Relaxed point defects in LiGeS2 (P-1)

Each is one defect in a periodic cell, named by the atoms that it adds and removes. Nearby atoms may have rearranged, and its site needn't be the most stable one. Unless it was free, the lattice is the bulk crystal's, which may come from another functional.

Li in place of one Ge atom (Ge17Li19S36, charge -3), loosely relaxed in r2SCAN:
72
Lattice="0.7821 5.6745 9.7198 9.9282 -7.8347 -0.0368 10.0024 7.8282 -0.1209" pbc="T T T"
Li 13.572 0.19 -0.09
Li 6.582 -0.044 -0.022
Li 9.65 7.446 -0.03
S 8.983 -5.65 0.611
S 12.305 2.289 0.791
S 5.683 2.362 0.832
S 10.817 -2.076 0.891
Ge 10.221 1.718 0.886
Ge 3.572 1.885 0.912
Ge 16.84 1.875 0.853
S 7.626 5.938 0.894
S 4.224 -1.937 0.962
Li 8.778 -3.437 1.577
Li 11.778 4.668 1.645
Li 5.103 4.829 1.752
Ge 9.714 -0.399 1.93
Ge 3.102 -0.233 1.944
Ge 16.56 -0.177 2.035
S 15.831 3.282 2.2
S 12.285 -4.7 2.306
S 7.589 -0.675 2.284
S 9.031 2.993 2.341
S 11.049 7.118 2.279
S 14.447 -0.573 2.434
Li 6.658 1.731 3.137
Li 19.647 1.918 3.07
Li 13.907 1.932 3.213
Li 7.119 -2.97 3.709
S 10.865 0.059 3.834
S 9.371 -3.554 3.873
S 4.212 0.269 3.881
S 7.814 7.994 3.924
S 12.789 4.269 4.041
S 6.117 4.158 4.121
Ge 9.661 1.949 4.281
Ge 2.896 2.101 4.305
Li 12 6.766 4.712
Li 15.443 -0.721 4.839
Li 9.092 -1.432 4.904
Ge 16.761 2.376 4.862
Ge 11.119 3.627 5.244
Ge 4.377 3.726 5.322
S 11.218 9.263 5.378
S 7.973 1.417 5.515
S 14.724 1.549 5.56
S 13.159 -2.193 5.716
S 9.79 5.44 5.695
S 16.085 5.545 5.652
Li 19.781 3.631 5.998
Li 7.358 3.831 6.504
Li 14.224 3.918 6.477
S 11.746 2.605 7.187
S 12.98 6.402 7.171
S 9.517 -1.732 7.257
S 4.966 2.634 7.26
S 6.435 6.253 7.349
S 8.063 10.068 7.339
Ge 17.357 5.794 7.409
Ge 10.92 5.951 7.619
Ge 4.307 6.01 7.698
Li 12.25 8.829 7.712
Li 15.747 1.083 7.804
Li 8.939 0.752 7.895
S 13.265 -0.024 8.592
Ge 10.515 3.819 8.635
Ge 17.086 3.752 8.619
S 16.413 7.52 8.622
S 9.855 7.645 8.656
S 8.44 3.222 8.789
Ge 3.805 3.894 8.75
S 11.767 11.046 8.832
S 14.965 3.372 9.006

Li in place of one Ge atom (Ge17Li19S36, charge +2, atomic moments summing to 0.7 μB), relaxed in r2SCAN:
72
Lattice="0.7821 5.6745 9.7198 9.9282 -7.8347 -0.0368 10.0024 7.8282 -0.1209" pbc="T T T"
Li 9.764 7.145 0.347
S 8.861 -5.661 0.441
S 5.635 2.66 0.683
Ge 16.817 1.647 0.774
Ge 10.195 1.84 0.842
Ge 3.572 1.927 0.835
S 12.292 2.384 0.757
S 10.824 -2.035 0.921
S 4.283 -2.011 1.014
S 7.858 5.76 1.258
Li 8.255 -3.133 1.625
Li 11.775 4.705 1.764
Ge 9.777 -0.289 1.885
Ge 3.274 -0.224 1.923
Ge 16.534 -0.482 1.985
S 7.637 -0.579 2.198
Li 4.927 4.61 2.177
S 15.782 2.994 2.266
S 11.2 7.212 2.322
S 14.424 -0.771 2.405
S 9.011 3.042 2.352
S 2.465 3.149 2.378
Li 20.07 1.774 2.896
Li 6.721 1.77 3.011
Li 13.339 1.763 3.077
S 10.885 0.127 3.82
S 4.433 0.271 3.802
S 7.755 8.075 3.867
S 9.406 -3.43 3.954
S 12.756 4.233 4.069
Ge 16.377 2.014 4.25
S 6.228 4.229 4.234
Ge 3.094 2.034 4.29
Ge 9.639 1.969 4.299
Li 8.349 -0.994 4.546
Li 12.072 6.743 4.724
Li 5.454 6.778 4.873
Ge 17.793 3.781 5.104
Ge 11.052 3.662 5.279
S 11.36 9.276 5.32
S 14.631 1.491 5.416
Ge 4.495 3.643 5.403
S 7.941 1.325 5.489
S 16.372 5.538 5.513
S 9.766 5.505 5.703
S 3.151 5.451 5.798
Li 13.97 4.019 6.348
Li 1.128 3.7 6.386
Li 7.453 4.078 6.529
S 11.722 2.65 7.212
S 18.717 3.228 7.162
S 12.992 6.42 7.157
S 5.07 2.594 7.341
S 6.35 6.367 7.303
Ge 10.908 6.008 7.606
Li 15.388 0.834 7.661
Ge 16.662 5.522 7.739
Ge 4.248 5.958 7.727
Li 12.429 8.814 7.756
Li 8.66 1.111 7.921
S 18.911 5.172 7.859
S 13.157 -0.054 8.564
S 15.424 3.941 8.567
S 16.265 7.531 8.645
S 9.834 7.737 8.602
Ge 10.534 3.885 8.67
S 8.417 3.374 8.796
Ge 3.902 3.843 8.81
S 11.819 11.076 8.757
Li 7.354 10.394 9.277
Li 7.533 5.737 9.559
Li 14.093 5.902 9.592

Li in place of one Ge atom (Ge17Li19S36, charge -2, atomic moments summing to 0.7 μB), loosely relaxed in r2SCAN:
72
Lattice="0.7821 5.6745 9.7198 9.9282 -7.8347 -0.0368 10.0024 7.8282 -0.1209" pbc="T T T"
Li 9.676 7.465 -0.058
Li 6.56 -0.059 -0.039
S 9.007 -5.639 0.589
Ge 16.876 1.862 0.837
S 12.319 2.28 0.814
S 5.678 2.375 0.833
Ge 10.231 1.728 0.899
Ge 3.572 1.891 0.901
S 7.655 5.948 0.853
S 10.744 -2.149 0.977
S 4.208 -1.948 0.965
Li 8.645 -3.487 1.608
Li 11.743 4.66 1.678
Li 5.124 4.828 1.732
Ge 9.712 -0.388 1.936
Ge 3.105 -0.229 1.941
Ge 16.577 -0.19 2.001
S 12.292 -4.712 2.335
S 7.576 -0.659 2.297
S 15.867 3.21 2.296
S 11.044 7.14 2.277
S 14.479 -0.579 2.432
S 9.046 2.982 2.366
Li 19.815 1.706 2.98
Li 6.652 1.758 3.15
Li 13.86 1.932 3.189
Li 6.852 -2.688 3.577
S 10.806 -0.011 3.881
S 4.23 0.246 3.871
S 7.865 8.051 3.897
S 8.915 -3.867 4.036
S 6.158 4.199 4.117
S 12.761 4.262 4.058
Ge 9.646 1.923 4.315
Ge 2.955 2.092 4.323
Ge 16.941 2.402 4.641
Li 12.021 6.741 4.735
Li 15.476 -0.7 4.843
Li 8.893 -1.457 4.925
Ge 11.11 3.601 5.282
Ge 4.428 3.736 5.319
S 11.257 9.282 5.38
S 7.938 1.429 5.531
S 14.877 1.683 5.477
S 13.167 -2.204 5.705
S 9.785 5.414 5.748
S 16.073 5.693 5.657
Li 19.886 3.604 6.176
Li 14.278 3.986 6.448
Li 7.389 3.868 6.505
S 9.536 -1.712 7.222
S 11.731 2.574 7.225
S 12.984 6.369 7.196
S 4.991 2.644 7.263
S 6.424 6.288 7.337
S 8.092 10.101 7.26
Ge 17.376 5.827 7.4
Li 15.78 1.101 7.748
Ge 10.925 5.922 7.667
Ge 4.3 6.011 7.697
Li 12.284 8.808 7.728
Li 8.938 0.782 7.869
S 13.257 -0.019 8.585
Ge 17.099 3.762 8.568
S 16.435 7.55 8.64
Ge 10.498 3.784 8.683
Ge 3.804 3.888 8.74
S 9.871 7.646 8.671
S 8.41 3.222 8.81
S 11.762 11.044 8.814
S 14.986 3.38 8.971
Li 14.37 5.875 9.576

Li in place of one S atom (Ge18Li19S35, charge +1), relaxed in r2SCAN:
72
Lattice="0.7821 5.6745 9.7198 9.9282 -7.8347 -0.0368 10.0024 7.8282 -0.1209" pbc="T T T"
Li 9.773 7.385 0.027
Li 13.185 -0.242 0.079
Ge 3.664 1.814 0.842
Ge 16.899 1.801 0.85
S 12.242 2.217 0.832
S 5.779 2.261 0.817
S 9.076 -5.744 0.914
S 7.614 5.848 0.926
S 10.87 -1.958 0.998
Ge 10.111 1.768 0.956
S 4.145 -2.058 1.064
Li 6.688 -2.513 1.394
Li 11.843 4.54 1.819
Li 5.001 4.64 1.801
Ge 16.414 -0.303 1.898
Ge 3.108 -0.26 1.988
Ge 9.714 -0.327 2.07
Li 10.175 -4.067 2.179
S 14.325 -0.696 2.332
S 15.766 3.105 2.271
S 2.703 3.298 2.253
S 11.075 6.932 2.278
S 9.016 3.08 2.421
S 7.68 -0.756 2.672
Li 9.749 8.765 3.033
Li 13.469 1.708 3.134
Li 6.684 1.791 3.172
S 10.909 0.167 3.93
S 7.599 7.944 3.86
S 4.111 0.258 3.955
S 6.091 4.205 4.141
Ge 2.887 2.171 4.248
S 12.823 4.205 4.185
Ge 9.66 2.028 4.348
Ge 16.489 2.156 4.337
Li 15.288 -0.998 4.746
Li 12.142 6.565 4.746
S 10.922 9.737 4.962
Li 8.455 -0.834 5.059
Ge 18.104 3.882 5.151
S 14.693 1.512 5.412
Ge 11.102 3.649 5.372
Ge 4.393 3.682 5.366
S 7.954 1.536 5.591
S 16.393 5.471 5.709
S 13.056 -2.313 5.788
S 9.8 5.488 5.773
Li 14.252 3.887 6.43
Li 7.383 3.986 6.481
Li 0.691 3.861 6.8
S 18.246 2.563 7.187
S 6.391 6.363 7.15
S 12.99 6.453 7.209
S 9.639 -1.593 7.253
S 5.044 2.616 7.291
S 11.608 2.564 7.328
Ge 17.523 5.942 7.602
Li 15.731 1.08 7.658
Ge 4.315 6.01 7.686
Ge 10.925 6.012 7.679
Li 9.038 0.987 7.835
Li 12.797 8.727 8.194
S 13.287 -0.035 8.584
S 16.676 7.804 8.57
Ge 17.14 3.825 8.663
S 9.765 7.653 8.716
Ge 3.889 3.885 8.763
Ge 10.498 3.898 8.76
S 11.837 11.008 8.751
S 15.048 3.259 8.851
S 8.372 3.442 8.873
Li 7.646 6.141 9.242

Li in place of one S atom (Ge18Li19S35, charge +3), relaxed in r2SCAN:
72
Lattice="0.7821 5.6745 9.7198 9.9282 -7.8347 -0.0368 10.0024 7.8282 -0.1209" pbc="T T T"
Li 13.123 -0.106 -0.051
Li 10.327 -6.221 0.134
S 8.767 -4.278 0.292
S 12.28 2.349 0.641
Ge 16.85 2.274 0.609
Ge 10.202 1.778 0.83
S 11.225 -1.92 0.902
Ge 3.629 1.961 0.924
S 5.677 2.638 0.86
S 7.564 5.945 0.942
S 3.993 -2.065 1.043
Li 11.737 4.614 1.641
Li 14.91 -2.882 1.735
Ge 9.884 -0.36 1.84
Ge 3.07 -0.185 1.844
Ge 16.684 0.026 1.761
S 10.871 7.557 1.837
S 7.747 -0.776 1.964
S 14.566 -0.281 2.117
Li 8.019 -3.124 2.336
S 9.032 3.068 2.266
S 15.822 3.377 2.29
S 2.351 3.1 2.417
Li 13.359 1.896 2.989
Li 6.623 2.089 3.119
Li 10.081 9.559 3.383
S 17.724 0.451 3.704
S 4.161 0.121 3.819
S 10.849 0.111 3.829
S 12.618 4.349 4.128
S 5.989 4.413 4.094
Ge 9.587 1.966 4.176
Ge 16.331 2.181 4.216
S 9.473 -3.582 4.259
Ge 2.966 1.99 4.335
Li 8.356 -0.94 4.49
Li 15.223 -0.959 4.695
Li 12.19 6.739 4.936
S 14.592 1.514 5.313
Ge 10.939 3.605 5.268
Ge 4.338 3.726 5.339
S 7.879 1.411 5.399
Ge 17.751 3.745 5.359
S 11.32 9.112 5.438
S 16.575 5.659 5.717
S 12.986 -2.272 5.773
S 9.472 5.266 5.831
Li 7.135 4.225 6.261
Li 13.879 3.773 6.472
Li 0.849 4.002 6.551
S 11.516 2.384 7.16
S 5.141 2.757 7.25
Li 9.397 0.828 7.336
S 18.249 2.64 7.284
S 6.305 6.417 7.341
S 12.654 5.993 7.401
Li 15.708 1.099 7.696
Ge 10.53 5.728 7.733
Ge 4.195 6.013 7.738
Ge 17.545 6.06 7.723
S 9.735 -1.562 7.821
Li 12.455 8.586 7.787
S 16.403 7.849 8.473
S 13.214 0.037 8.632
S 11.813 10.847 8.559
Ge 3.817 3.841 8.732
Ge 17.035 3.926 8.695
S 9.621 7.51 8.693
S 14.968 3.328 8.806
Ge 10.571 3.451 8.92
Li 7.518 6.358 9.641
Li 10.42 12.401 9.589

Li in place of one S atom (Ge18Li19S35, charge -1), loosely relaxed in r2SCAN:
72
Lattice="0.7821 5.6745 9.7198 9.9282 -7.8347 -0.0368 10.0024 7.8282 -0.1209" pbc="T T T"
Li 10.023 7.741 -0.086
Li 6.5 -0.882 0.321
Ge 9.911 2.163 0.548
S 10.874 -1.773 0.759
Ge 16.917 1.8 0.809
S 5.81 2.448 0.81
S 12.186 2.368 0.774
S 9.027 -5.537 0.871
Ge 3.706 1.876 0.9
S 7.565 5.755 0.943
S 4.311 -1.986 1.001
Li 8.654 -3.052 1.579
Ge 9.769 -0.023 1.719
Ge 16.446 -0.319 1.859
Li 11.605 4.546 1.9
Li 5.126 4.66 1.913
Ge 3.24 -0.244 1.973
S 11.151 7.176 2.228
S 14.377 -0.748 2.312
S 15.686 3.028 2.253
S 7.755 -0.712 2.376
S 2.553 3.163 2.356
S 9.067 3.109 2.517
Li 13.222 1.643 2.949
Li 6.881 1.723 3.149
Li 10.02 9.523 3.108
S 10.991 0.125 3.662
S 7.657 8.002 3.819
S 4.347 0.225 3.893
S 12.875 4.307 4.106
S 9.427 -3.664 4.219
Ge 16.247 1.975 4.194
S 6.192 4.182 4.217
Ge 9.807 1.929 4.294
Ge 3.028 2.043 4.319
Li 8.771 -1.126 4.693
Li 5.406 6.741 4.763
Li 12.051 6.692 4.802
S 14.509 1.35 5.313
Ge 11.172 3.615 5.276
Ge 17.698 3.593 5.251
Ge 4.467 3.652 5.389
S 11.321 9.26 5.352
S 8.106 1.315 5.52
S 9.67 5.258 5.49
S 16.491 5.471 5.712
S 3.247 5.538 5.818
Li 7.634 3.775 6.418
Li 0.752 3.847 6.583
Li 13.851 4.229 6.564
S 9.767 -1.607 7.349
S 5.055 2.581 7.327
S 11.745 2.757 7.275
S 6.49 6.402 7.273
S 12.659 6.412 7.254
S 8.344 10.341 7.282
Ge 10.365 6.39 7.455
Li 15.264 1.232 7.616
Ge 17.656 5.933 7.612
Ge 4.395 6.012 7.721
Li 9.144 0.949 7.825
Li 12.768 8.733 8.031
Ge 10.441 4.149 8.539
S 16.656 7.723 8.533
Li 8.147 7.825 8.526
S 13.269 -0.068 8.632
S 15.009 3.388 8.749
Ge 17.124 3.847 8.686
S 8.476 3.138 8.796
Ge 3.924 3.887 8.775
S 11.845 11.148 8.754
Li 13.528 5.675 9.596

Li in place of one S atom (Ge18Li19S35, charge +2, atomic moments summing to 0.6 μB), loosely relaxed in r2SCAN:
72
Lattice="0.7821 5.6745 9.7198 9.9282 -7.8347 -0.0368 10.0024 7.8282 -0.1209" pbc="T T T"
Li 13.128 -0.096 -0.069
Li 10.307 -6.283 0.088
S 8.663 -4.546 0.404
Ge 16.812 2.123 0.674
S 12.303 2.38 0.686
S 11.19 -1.851 0.842
Ge 10.217 1.826 0.85
Ge 3.642 1.965 0.903
S 5.698 2.621 0.852
S 7.524 5.889 0.946
S 3.989 -2.059 1.049
Li 14.861 -2.934 1.742
Li 11.777 4.589 1.717
Ge 9.905 -0.322 1.844
Ge 3.062 -0.173 1.83
Ge 16.578 -0.061 1.799
S 10.862 7.574 1.807
S 7.762 -0.741 1.972
S 14.47 -0.417 2.195
Li 7.965 -3.138 2.267
S 9.04 3.101 2.301
S 15.72 3.264 2.303
S 12.327 -4.688 2.351
Li 13.331 1.841 3.017
Li 6.664 2.072 3.12
Li 10.026 9.561 3.322
S 17.661 0.379 3.734
S 4.142 0.138 3.806
S 10.872 0.145 3.84
S 12.65 4.337 4.121
S 6.028 4.375 4.097
S 9.428 -3.573 4.225
Ge 9.611 1.998 4.212
Ge 16.288 2.132 4.229
Ge 2.964 2.021 4.312
Li 8.393 -0.954 4.52
Li 15.206 -0.97 4.688
Li 12.205 6.746 4.95
Ge 4.378 3.707 5.349
Ge 10.955 3.654 5.291
Ge 17.721 3.719 5.329
S 7.911 1.414 5.438
S 14.562 1.49 5.363
S 11.29 9.168 5.38
S 16.541 5.627 5.706
S 13.031 -2.279 5.766
S 9.593 5.406 5.793
Li 7.229 4.288 6.238
Li 13.857 3.824 6.506
Li 0.817 3.999 6.52
S 11.523 2.512 7.2
S 18.235 2.613 7.254
S 5.177 2.754 7.265
S 12.836 6.164 7.313
S 6.338 6.427 7.331
Li 9.412 0.871 7.455
Li 15.668 1.102 7.673
Ge 10.715 5.814 7.721
Ge 4.231 6.009 7.733
Ge 17.521 6.022 7.708
S 9.712 -1.601 7.758
Li 12.415 8.605 7.791
S 16.333 7.73 8.539
S 11.823 10.875 8.527
S 13.223 0.03 8.61
Ge 3.836 3.84 8.728
Ge 17.029 3.889 8.685
S 9.76 7.637 8.653
S 14.96 3.302 8.808
Ge 10.396 3.615 8.901
Li 7.63 6.424 9.575
Li 10.383 12.374 9.585

Ge in place of one Li atom (Ge19Li17S36, charge -1), relaxed in r2SCAN:
72
Lattice="0.7821 5.6745 9.7198 9.9282 -7.8347 -0.0368 10.0024 7.8282 -0.1209" pbc="T T T"
Li 9.891 7.648 -0.058
S 8.814 -5.79 0.696
S 10.502 -3.022 0.682
S 12.377 2.581 0.716
Ge 16.715 1.642 0.772
S 5.694 2.333 0.849
Ge 3.592 1.796 0.947
S 7.52 5.723 0.874
S 4.154 -2.062 1.072
Ge 10.41 1.613 1.055
Ge 8.27 -2.987 1.674
Li 4.938 4.634 1.749
Ge 16.285 -0.441 1.843
Li 11.601 4.7 1.762
Ge 3.126 -0.307 2.02
S 14.188 -0.782 2.249
Ge 10.701 -0.618 2.165
S 15.57 2.926 2.247
S 8.333 -0.643 2.274
S 9.085 3.053 2.286
S 11.018 7.203 2.303
S 2.472 3.072 2.448
Li 19.995 1.712 2.911
Li 13.183 1.923 3.135
Li 6.735 1.976 3.129
S 7.538 7.882 3.774
S 4.279 0.146 3.929
S 9.444 -3.687 4.038
S 12.698 4.391 4.09
S 11.131 0.614 4.176
Ge 16.261 1.932 4.165
S 6.085 4.324 4.152
Ge 9.571 2.181 4.293
Ge 3.034 1.997 4.389
Li 15.196 -1.05 4.742
Li 8.819 -0.881 4.755
Li 12.017 6.814 4.868
Ge 17.727 3.583 5.146
Ge 10.949 3.847 5.258
S 7.841 1.454 5.404
S 14.549 1.458 5.389
Ge 4.429 3.68 5.397
S 11.317 9.283 5.456
S 16.426 5.404 5.573
S 3.115 5.495 5.845
S 9.78 5.687 5.885
Li 13.962 3.925 6.438
Li 7.33 4.113 6.477
Li 0.791 3.929 6.594
S 11.611 2.599 7.035
S 18.376 2.559 7.093
S 9.606 -1.478 7.152
S 6.346 6.442 7.24
S 5.083 2.672 7.337
S 13.036 6.344 7.298
Ge 17.543 5.893 7.495
Li 8.921 1.007 7.711
Li 15.512 1.015 7.714
Ge 4.284 6.009 7.746
Ge 10.965 5.9 7.81
Li 12.281 8.781 8.014
S 16.373 7.55 8.522
Ge 17.15 3.779 8.575
S 13.17 -0.078 8.681
S 15.06 3.262 8.716
S 8.312 3.391 8.682
Ge 10.489 3.674 8.659
S 11.768 11.197 8.744
Ge 3.879 3.89 8.814
S 9.897 7.563 8.838
Li 14.247 6.171 9.528
Li 7.841 5.99 9.564

Ge in place of one Li atom (Ge19Li17S36, charge -3), relaxed in r2SCAN:
72
Lattice="0.7821 5.6745 9.7198 9.9282 -7.8347 -0.0368 10.0024 7.8282 -0.1209" pbc="T T T"
Li 9.69 7.329 0.199
S 8.928 -5.93 0.603
S 10.573 -2.966 0.698
S 7.605 5.781 0.716
Ge 16.805 1.649 0.804
S 12.365 2.565 0.834
Ge 3.583 1.773 0.895
S 5.704 2.257 0.862
S 4.131 -2.091 1.024
Ge 10.431 1.513 1.189
Li 14.834 -3.157 1.386
Ge 8.414 -3.143 1.846
Ge 16.361 -0.458 1.788
Li 11.686 4.662 1.88
Ge 3.084 -0.33 1.96
S 14.239 -0.832 2.092
S 15.741 2.898 2.335
S 9.124 3.048 2.33
S 11.007 7.097 2.332
S 8.325 -0.741 2.44
Ge 10.68 -0.701 2.409
S 2.441 3.034 2.374
Li 19.883 1.55 2.879
Li 6.786 2.139 3.127
Li 13.299 1.988 3.223
S 7.613 7.681 3.719
S 9.555 -3.976 3.886
S 4.227 0.143 3.851
S 6.044 4.356 4.101
S 12.782 4.45 4.172
S 11.218 0.735 4.257
Ge 16.493 1.855 4.281
Ge 2.999 1.994 4.329
Ge 9.631 2.249 4.36
Li 15.192 -1.048 4.597
Li 8.013 -0.769 4.843
Li 12.109 6.848 4.979
Ge 17.789 3.713 5.242
S 14.626 1.291 5.286
Ge 4.403 3.676 5.341
Ge 11.015 3.907 5.327
S 7.835 1.636 5.426
S 11.34 9.253 5.453
S 15.829 6.298 5.707
S 13.045 -2.33 5.771
S 9.838 5.752 5.933
Li 7.34 4.074 6.447
Li 14.184 4.436 6.38
Li 0.682 3.91 6.568
S 9.397 -1.45 6.85
S 11.704 2.682 7.082
Ge 17.32 5.907 7.241
S 6.385 6.378 7.244
S 8.605 10.226 7.163
S 5.056 2.656 7.284
S 12.998 6.431 7.434
Li 15.548 0.996 7.536
Ge 4.3 6.003 7.699
Li 8.736 0.876 7.795
Ge 10.939 5.897 7.914
Li 12.201 8.764 8.15
Ge 17.242 3.743 8.365
S 13.228 -0.054 8.604
S 15.151 3.169 8.571
S 16.421 7.574 8.645
S 8.298 3.387 8.651
Ge 10.465 3.653 8.685
S 11.756 11.192 8.689
Ge 3.865 3.886 8.762
S 9.875 7.521 8.993
Li 7.788 5.901 9.537
Li 14.341 6.299 9.593

Ge in place of one Li atom (Ge19Li17S36, charge -2, atomic moments summing to 0.7 μB), loosely relaxed in r2SCAN:
72
Lattice="0.7821 5.6745 9.7198 9.9282 -7.8347 -0.0368 10.0024 7.8282 -0.1209" pbc="T T T"
Li 13.494 0.566 -0.102
Li 9.722 7.329 0.27
S 8.885 -5.928 0.611
S 10.553 -2.994 0.672
Ge 16.767 1.629 0.777
S 12.366 2.566 0.8
S 7.592 5.742 0.785
Ge 3.589 1.775 0.931
S 5.703 2.272 0.875
S 4.145 -2.079 1.054
Ge 10.414 1.549 1.133
Li 4.878 4.645 1.536
Ge 8.385 -3.089 1.778
Ge 16.318 -0.471 1.798
Li 11.683 4.672 1.839
Ge 3.115 -0.325 2.015
S 14.205 -0.831 2.141
Ge 10.69 -0.672 2.318
S 15.659 2.892 2.269
S 9.094 3.045 2.308
S 8.337 -0.727 2.383
S 2.437 3.034 2.415
S 11.031 7.128 2.391
Li 19.933 1.61 2.887
Li 6.756 2.123 3.129
Li 13.216 1.991 3.213
S 7.568 7.749 3.723
S 9.556 -3.862 3.878
S 4.258 0.148 3.919
S 6.047 4.365 4.12
S 12.76 4.417 4.129
S 11.179 0.695 4.223
Ge 16.389 1.883 4.209
Ge 9.6 2.224 4.327
Ge 3.014 2.004 4.372
Li 15.141 -1.041 4.642
Li 8.282 -0.799 4.818
Li 12.091 6.841 4.938
Ge 17.761 3.689 5.124
S 14.583 1.372 5.318
Ge 10.993 3.89 5.284
S 7.818 1.585 5.414
Ge 4.407 3.697 5.369
S 11.339 9.285 5.488
S 16.124 5.698 5.613
S 13.032 -2.319 5.799
S 9.855 5.755 5.897
Li 7.336 4.091 6.438
Li 14.057 4.146 6.459
Li 0.715 3.959 6.616
S 9.455 -1.429 6.931
S 11.7 2.672 7.047
S 8.549 10.356 7.119
S 6.366 6.415 7.226
S 5.057 2.68 7.313
Ge 17.419 5.936 7.41
S 13.061 6.388 7.383
Li 15.498 0.999 7.594
Ge 4.291 6.016 7.725
Li 8.85 0.965 7.754
Ge 10.983 5.914 7.859
Li 12.24 8.787 8.076
Ge 17.223 3.77 8.47
S 13.22 -0.048 8.645
S 8.326 3.412 8.617
S 16.377 7.594 8.584
S 15.144 3.178 8.655
Ge 10.494 3.679 8.66
S 11.759 11.207 8.742
Ge 3.868 3.902 8.8
S 9.91 7.56 8.905
Li 7.766 5.984 9.425

Ge in place of one S atom (Ge19Li18S35, charge +2), relaxed in r2SCAN:
72
Lattice="0.7821 5.6745 9.7198 9.9282 -7.8347 -0.0368 10.0024 7.8282 -0.1209" pbc="T T T"
Li 13.294 -0.027 -0.065
Li 9.813 6.909 0.171
Ge 9.095 -5.347 0.28
S 12.329 2.381 0.675
Ge 10.248 1.821 0.798
Ge 16.732 1.922 0.793
S 5.589 2.527 0.841
S 11.205 -1.91 0.886
Ge 3.53 1.831 0.911
S 4.15 -2.113 1.031
S 7.581 5.891 0.956
Ge 9.912 -0.314 1.813
Li 11.821 4.61 1.757
Li 4.925 4.793 1.764
Ge 3.138 -0.317 1.932
Ge 16.433 -0.189 1.906
S 7.749 -0.603 2.008
Li 7.705 -3.008 2.16
S 9.059 3.103 2.228
S 14.347 -0.62 2.325
S 11.036 7.14 2.283
S 2.334 3.016 2.417
S 15.71 3.172 2.383
Li 13.366 1.74 3.04
Li 6.649 1.933 3.04
Li 10.102 9.382 3.34
S 4.301 0.135 3.839
S 10.882 0.148 3.808
S 17.617 0.277 3.809
S 9.368 -3.643 4.005
Ge 9.635 2.025 4.135
S 6.075 4.33 4.082
S 12.774 4.266 4.108
Ge 3.047 1.974 4.315
Ge 16.305 2.068 4.321
Li 8.413 -0.901 4.444
Li 15.222 -1.038 4.741
Li 12.148 6.706 4.796
Ge 11.042 3.637 5.226
S 7.897 1.457 5.316
Ge 4.431 3.667 5.335
Ge 17.777 3.73 5.284
S 14.571 1.425 5.435
S 11.383 9.172 5.446
S 16.669 5.699 5.684
S 9.644 5.357 5.757
S 3.121 5.475 5.819
Li 7.26 4.214 6.22
Li 0.982 3.648 6.494
Li 13.928 3.796 6.473
S 11.651 2.478 7.129
Li 9.349 1.169 7.178
S 18.481 2.754 7.207
S 5.15 2.648 7.255
S 12.851 6.151 7.288
S 6.385 6.349 7.299
Ge 10.743 5.812 7.672
Ge 4.278 5.951 7.729
Li 15.526 0.99 7.81
Ge 17.441 6.111 7.763
Li 12.533 8.661 7.795
S 9.62 -1.108 8.065
S 13.209 -0.078 8.596
S 9.751 7.588 8.623
S 11.842 10.964 8.649
S 15.104 3.324 8.744
Ge 17.183 3.902 8.662
S 16.079 7.559 8.736
Ge 10.658 3.638 8.799
Ge 3.911 3.805 8.755
S 8.849 2.395 9.266
Li 7.595 6.386 9.557

Ge in place of one S atom (Ge19Li18S35, charge +4), relaxed in r2SCAN:
72
Lattice="0.7821 5.6745 9.7198 9.9282 -7.8347 -0.0368 10.0024 7.8282 -0.1209" pbc="T T T"
Li 9.894 6.887 0.137
Ge 9.07 -5.485 0.3
S 12.354 2.369 0.659
Ge 10.255 1.837 0.781
S 5.541 2.52 0.811
S 11.241 -1.889 0.907
Ge 3.487 1.811 0.889
Ge 16.559 1.899 0.855
S 4.164 -2.122 1.001
S 7.66 5.911 0.955
Li 14.792 -3.077 1.646
Ge 9.921 -0.294 1.816
Li 11.774 4.631 1.775
Ge 3.149 -0.344 1.923
S 7.76 -0.605 1.983
Ge 16.528 -0.296 2.015
Li 7.843 -3.002 2.166
S 9.087 3.142 2.197
S 14.427 -0.594 2.339
S 11.046 7.121 2.28
S 2.264 2.982 2.388
S 15.731 3.249 2.399
Li 6.599 1.815 3.011
Li 13.267 1.821 3.144
Li 10.145 9.367 3.326
S 4.319 0.154 3.814
S 10.874 0.182 3.813
S 17.69 0.352 3.817
S 6.024 4.365 4.029
S 9.413 -3.594 4.072
Ge 9.628 2.064 4.114
S 12.771 4.267 4.113
Ge 3.027 1.963 4.29
Ge 16.329 2.135 4.347
Li 8.406 -0.856 4.448
Li 12.152 6.698 4.78
Li 15.286 -1.006 4.884
Ge 11.032 3.653 5.233
S 7.885 1.518 5.305
Ge 4.392 3.699 5.301
Ge 17.806 3.788 5.325
S 14.596 1.458 5.425
S 11.387 9.152 5.442
S 16.675 5.747 5.722
S 12.992 -2.357 5.766
S 9.612 5.349 5.773
Li 7.255 4.121 6.195
Li 0.977 3.666 6.46
Li 13.919 3.794 6.473
Li 9.419 1.163 7.131
S 11.659 2.467 7.121
S 5.134 2.653 7.195
S 18.476 2.779 7.243
S 12.827 6.114 7.299
S 6.315 6.36 7.292
Ge 10.708 5.811 7.676
Ge 4.207 5.937 7.72
Li 12.536 8.63 7.734
Li 15.56 0.978 7.834
Ge 17.468 6.138 7.783
S 9.664 -1.13 8.036
S 13.113 -0.103 8.606
S 9.743 7.594 8.62
S 11.849 10.887 8.647
Ge 3.899 3.772 8.737
Ge 17.187 3.932 8.685
S 16.115 7.663 8.722
S 15.11 3.347 8.789
Ge 10.71 3.626 8.81
S 8.959 2.277 9.33
Li 7.569 6.367 9.534
Li 13.928 5.575 9.604
